Relaxed crystal structures

K2CmF6 (Immm), relaxed in r2SCAN:
{"group": "Immm", "cell": {"a": 4.027, "b": 6.062, "c": 12.314}, "sites": [["K", "4i", 0, 0, 0.3328], ["Cm", "2a", 0, 0, 0], ["F", "4h", 0, 0.2963, 0.5], ["F", "8l", 0, 0.2177, 0.1413]]}

CmF3 (P63/mmc), relaxed in r2SCAN:
{"group": "P6_3/mmc", "cell": {"a": 4.063, "c": 7.209}, "sites": [["Cm", "2c", "1/3", "2/3", 0.25], ["F", "2b", 0, 0, 0.25], ["F", "4f", "1/3", "2/3", 0.5795]]}

HgCmF5 (P63/mmc), relaxed in r2SCAN:
{"group": "P6_3/mmc", "cell": {"a": 4.058, "c": 13.433}, "sites": [["Hg", "2a", 0, 0, 0], ["Cm", "2c", "1/3", "2/3", 0.25], ["F", "2d", "1/3", "2/3", 0.75], ["F", "4e", 0, 0, 0.1625], ["F", "4f", "1/3", "2/3", 0.0703]]}

Hg2CmF7 (Aem2), relaxed in r2SCAN:
{"group": "Aem2", "cell": {"a": 5.551, "b": 17.731, "c": 5.604}, "sites": [["Cm", "4c", 0.2367, 0.25, 0.25], ["Hg", "8d", 0.2516, 0.0775, 0.7934], ["F", "4a", 0, 0, 0.0569], ["F", "8d", -0.0538, 0.1699, 0.0423], ["F", "4b", 0.5, 0, 0.5036], ["F", "8d", 0.6047, 0.1324, 0.6682], ["F", "4c", 0.6409, 0.25, 0.3547]]}

KCmPd6 (Fm-3m), relaxed in r2SCAN:
{"group": "Fm-3m", "cell": {"a": 8.294}, "sites": [["K", "4a", 0, 0, 0], ["Cm", "4b", 0.5, 0.5, 0.5], ["Pd", "24d", 0, 0.25, 0.25]]}

KPd3 (Pm-3m), relaxed in r2SCAN:
{"group": "Pm-3m", "cell": {"a": 4.162}, "sites": [["K", "1a", 0, 0, 0], ["Pd", "3c", 0, 0.5, 0.5]]}

K3Ni4F12 (Im-3m), relaxed in r2SCAN:
{"group": "Im-3m", "cell": {"a": 7.873}, "sites": [["K", "6b", 0, 0.5, 0.5], ["Ni", "8c", 0.25, 0.25, 0.25], ["F", "24h", 0, 0.2547, 0.2547]]}

KNi2F6 (Fm-3m), relaxed in r2SCAN:
{"group": "Fm-3m", "cell": {"a": 7.71}, "sites": [["K", "4a", 0, 0, 0], ["Ni", "8c", 0.25, 0.25, 0.25], ["F", "24d", 0, 0.25, 0.25]]}

K2Ni3F9 (P-3m1), relaxed in r2SCAN:
{"group": "P-3m1", "cell": {"a": 5.541, "c": 6.801}, "sites": [["K", "2d", "1/3", "2/3", 0.6769], ["Ni", "1b", 0, 0, 0.5], ["Ni", "2d", "1/3", "2/3", 0.1629], ["F", "3e", 0.5, 0, 0], ["F", "6i", 0.17, -0.17, 0.3389]]}
